Relaxed surfaces of TeVO4 (P21/c)

Miller indices refer to the conventional cell with roughly a = 4.4 Å, b = 13.5 Å, c = 5.5 Å, beta = 91.7°. A slab's termination, or an adsorbate's site, needn't be the most stable one. Unless it was free, the lattice is the bulk crystal's, which may come from another functional.

A (12-2) slab (80 O, 20 Te and 20 V atoms, net moment 12 μB), relaxed in r2SCAN with the first 68 atoms held:
120
Lattice="10.3409 0 0 2.7359 14.2442 0 0 0 29.4133" pbc="T T F"
O 5.929 9.079 11.627
V 1.664 1.019 11.772
O 11.099 9.76 11.863
O 3.479 10.583 11.864
O 2.537 4.556 12.148
O 6.436 11.681 12.14
O 11.346 12.177 12.079
Te 8.176 0.055 12.446
O 7.968 4.908 12.503
O 9.978 6.283 12.505
V 11.111 7.906 12.451
V 6.835 3.286 12.557
Te 9.77 11.137 12.562
O 5.068 6.635 12.86
O 9.336 13.259 12.928
O 3.905 13.755 12.867
O 4.126 0.609 13.144
O 6.847 1.431 13.145
V 5.941 10.172 13.236
O 2.111 7.669 13.322
O 1.676 2.112 13.381
Te 8.402 6.802 13.528
Te 3.006 3.626 13.683
O 9.731 8.316 13.83
O 9.296 2.759 13.889
V 5.467 0.256 13.975
O 4.561 8.997 14.065
O 7.282 9.82 14.067
O 10.239 10.918 14.343
O 4.808 11.414 14.282
O 6.339 3.793 14.351
Te 4.374 13.536 14.648
O 1.429 4.145 14.706
O 3.44 5.52 14.708
V 4.573 7.143 14.654
V 10.637 2.522 14.76
Te 3.231 10.373 14.765
O 8.871 5.872 15.063
O 2.797 12.495 15.131
O 7.707 12.992 15.07
O 0.308 0.668 15.348
O 10.664 14.09 15.347
V 9.743 9.409 15.439
O 5.914 6.906 15.525
O 5.479 1.349 15.584
Te 1.863 6.039 15.731
Te 6.808 2.863 15.886
O 3.193 7.553 16.033
O 2.758 1.996 16.092
V 12.005 13.737 16.177
O 8.363 8.234 16.268
O 11.084 9.056 16.27
O 3.7 10.155 16.546
O 8.61 10.651 16.485
O 10.142 3.03 16.554
O 5.232 3.382 16.909
O 7.242 4.757 16.91
V 8.375 6.38 16.857
Te 8.176 12.773 16.851
V 4.099 1.759 16.963
Te 7.034 9.61 16.968
O 2.332 5.109 17.265
O 6.6 11.732 17.334
O 11.51 12.229 17.273
O 4.126 13.327 17.55
V 3.205 8.646 17.642
O 6.847 14.149 17.551
O 9.281 0.586 17.787
O 8.794 5.191 7.138
O 11.118 5.766 8.329
V 9.692 4.934 8.424
Te 11.925 12.845 8.371
O 9.475 0.445 8.623
O 7.366 2.089 8.612
O 9.769 3.198 9.106
Te 2.22 7.735 9.354
V 8.623 1.817 9.502
O 2.09 9.626 9.504
O 3.676 4.737 9.605
O 2.575 12.233 9.895
O 8.826 5.521 9.988
Te 5.801 12.21 10.441
O 11.344 7.296 10.649
O 3.674 7.765 10.649
O 7.825 0.372 10.661
O 5.189 13.949 10.669
O 2.877 2.258 10.9
V 3.711 3.747 10.871
V 2.158 10.829 10.996
O 10.579 1.393 11.136
O 8.179 2.92 11.122
Te 5.439 7.341 11.198
Te 9.477 4.399 11.356
O 5.339 3.613 11.711
O 9.871 6.053 17.702
Te 5.732 5.266 18.058
Te 9.771 2.325 18.215
O 7.031 6.745 18.292
O 4.631 8.272 18.278
V 5.447 13.081 18.418
V 1.158 5.918 18.542
O 1.992 7.407 18.513
O 2.416 9.961 18.744
O 1.195 1.9 18.764
O 3.865 2.369 18.765
O 7.384 9.294 18.753
Te 12.145 11.7 18.972
O 6.383 4.145 19.426
O 5.03 11.677 19.519
O 1.193 4.928 19.808
O 2.779 0.04 19.909
V 6.587 7.848 19.912
Te 2.649 1.93 20.059
O 5.441 6.468 20.307
O 7.843 7.577 20.802
O 5.735 9.22 20.791
V 5.518 4.732 20.99
Te 6.021 11.065 21.042
O 4.092 3.899 21.084
O 6.416 4.474 22.275
